Relaxed crystal structures

GdNi12B6 (R-3m), relaxed in r2SCAN:
{"group": "R-3m", "cell": {"a": 9.431, "c": 7.324}, "sites": [["Gd", "3a", 0, 0, 0], ["Ni", "18g", 0.3692, 0, 0.5], ["Ni", "18h", 0.0891, 0.9109, 0.3657], ["B", "18h", 0.1447, 0.8553, 0.621]]}

U3Ni4Si4 (Immm), relaxed in r2SCAN:
{"group": "Immm", "cell": {"a": 3.981, "b": 3.995, "c": 22.959}, "sites": [["U", "2a", 0, 0, 0], ["U", "4j", 0.5, 0, 0.3497], ["Ni", "4i", 0, 0, 0.2493], ["Ni", "4j", 0.5, 0, 0.0978], ["Si", "4i", 0, 0, 0.4485], ["Si", "4j", 0.5, 0, 0.1979]]}
